Relaxed structures: F-43m CdS(110) on I4/mcm SrS2(112)

2 cells of CdS(110) on 1 of SrS2(112), with [001] along [11-1]; the film is strained by +4.1% and −1.7% in the plane and −0.7% along its normal. The learned potential PET-MAD placed the film on the substrate, for up to three pairs of terminations. DFT then relaxed up to 6 Å on each side of the interface, with the rest of the substrate held and the rest of the film rigid, and the same atoms of each slab alone.

The interface (22 Cd, 50 S and 14 Sr atoms), relaxed in r2SCAN+rVV10:
86
Lattice="5.7617 0 0 0 8.6307 0 0 0 56" pbc="T T F"
S 4.644 6.473 7.394
S 3.701 1.102 8.117
S 3.706 3.219 8.117
Sr 0.785 4.351 8.211
Sr 0.781 8.599 8.212
S 3.04 6.478 8.758
S 1.259 2.158 10.29
Sr 3.385 0.006 10.974
Sr 3.382 4.313 10.973
S 0.512 5.419 10.997
S 0.517 7.526 10.996
S 5.45 2.159 11.703
S 3.808 6.473 13.151
Sr 0.14 0 13.847
S 3.021 1.106 13.847
S 3.021 3.209 13.847
Sr 0.14 4.315 13.847
S 2.234 6.473 14.544
S 0.576 2.158 16.01
Sr 2.67 0 16.707
Sr 2.67 4.315 16.707
S 5.551 5.422 16.707
S 5.551 7.524 16.707
S 4.763 2.158 17.403
S 3.106 6.473 18.869
Sr 5.199 0 19.566
S 2.319 1.106 19.566
S 2.319 3.209 19.566
Sr 5.199 4.315 19.566
S 1.531 6.473 20.263
S 5.624 2.131 21.739
Sr 1.978 4.306 22.389
S 4.85 5.417 22.412
S 4.85 7.53 22.427
Sr 1.964 0.006 22.454
S 4.054 2.158 23.153
S 2.389 6.459 24.552
S 1.553 3.269 25.125
Sr 4.533 4.32 25.272
Sr 4.543 8.59 25.295
S 1.554 1.19 25.455
S 0.826 6.488 25.975
S 3.62 3.539 27.945
Cd 2.334 1.311 28.009
S 3.725 7.793 27.969
Cd 2.229 5.709 28.055
S 0.751 1.363 29.968
Cd 5.108 3.514 29.973
Cd 5.155 7.828 30.03
S 0.731 5.658 30.069
Cd 2.246 1.352 32.043
S 3.641 3.49 32.059
Cd 2.289 5.653 32.078
S 3.627 7.83 32.067
S 0.756 1.344 34.107
Cd 5.138 3.501 34.109
S 0.756 5.659 34.107
Cd 5.138 7.817 34.109
Cd 2.257 1.344 36.166
S 3.637 3.502 36.165
Cd 2.257 5.659 36.166
S 3.637 7.817 36.165
S 0.756 1.344 38.222
Cd 5.138 3.501 38.223
S 0.756 5.659 38.222
Cd 5.138 7.817 38.223
Cd 2.257 1.344 40.28
S 3.637 3.502 40.279
Cd 2.257 5.659 40.28
S 3.637 7.817 40.279
S 0.756 1.344 42.336
Cd 5.138 3.501 42.338
S 0.756 5.659 42.336
Cd 5.138 7.817 42.338
Cd 2.297 1.355 44.34
Cd 2.297 5.67 44.34
S 3.673 3.513 44.416
S 3.673 7.828 44.416
S 0.777 1.365 46.398
S 0.777 5.68 46.398
Cd 5.172 3.523 46.536
Cd 5.172 7.838 46.536
Cd 2.697 1.369 48.009
Cd 2.697 5.685 48.009
S 3.755 3.526 48.61
S 3.755 7.841 48.61

The strained slab of F-43m CdS(110) alone (22 Cd and 22 S atoms), relaxed in r2SCAN+rVV10:
44
Lattice="5.7617 0 0 0 8.6307 0 0 0 34.56" pbc="T T F"
S 3.754 3.516 6.893
S 3.753 7.832 6.893
Cd 2.697 1.36 7.494
Cd 2.697 5.675 7.493
Cd 5.174 3.512 8.967
Cd 5.174 7.828 8.967
S 0.779 1.355 9.105
S 0.779 5.67 9.105
S 3.676 3.503 11.086
S 3.675 7.818 11.086
Cd 2.3 1.345 11.162
Cd 2.3 5.66 11.162
S 0.758 1.334 13.165
Cd 5.139 3.491 13.166
S 0.758 5.649 13.165
Cd 5.139 7.807 13.166
Cd 2.259 1.334 15.223
S 3.639 3.492 15.222
Cd 2.259 5.649 15.223
S 3.639 7.807 15.222
S 0.758 1.334 17.279
Cd 5.139 3.491 17.281
S 0.758 5.649 17.279
Cd 5.139 7.807 17.281
Cd 2.259 1.334 19.338
S 3.639 3.492 19.337
Cd 2.259 5.649 19.338
S 3.639 7.807 19.337
S 0.758 1.334 21.394
Cd 5.139 3.491 21.395
S 0.758 5.649 21.394
Cd 5.139 7.807 21.395
Cd 2.299 1.344 23.398
Cd 2.299 5.66 23.398
S 3.675 3.502 23.474
S 3.675 7.818 23.474
S 0.779 1.355 25.456
S 0.779 5.67 25.456
Cd 5.173 3.513 25.594
Cd 5.173 7.828 25.594
Cd 2.698 1.359 27.066
Cd 2.698 5.675 27.066
S 3.756 3.516 27.667
S 3.756 7.831 27.667
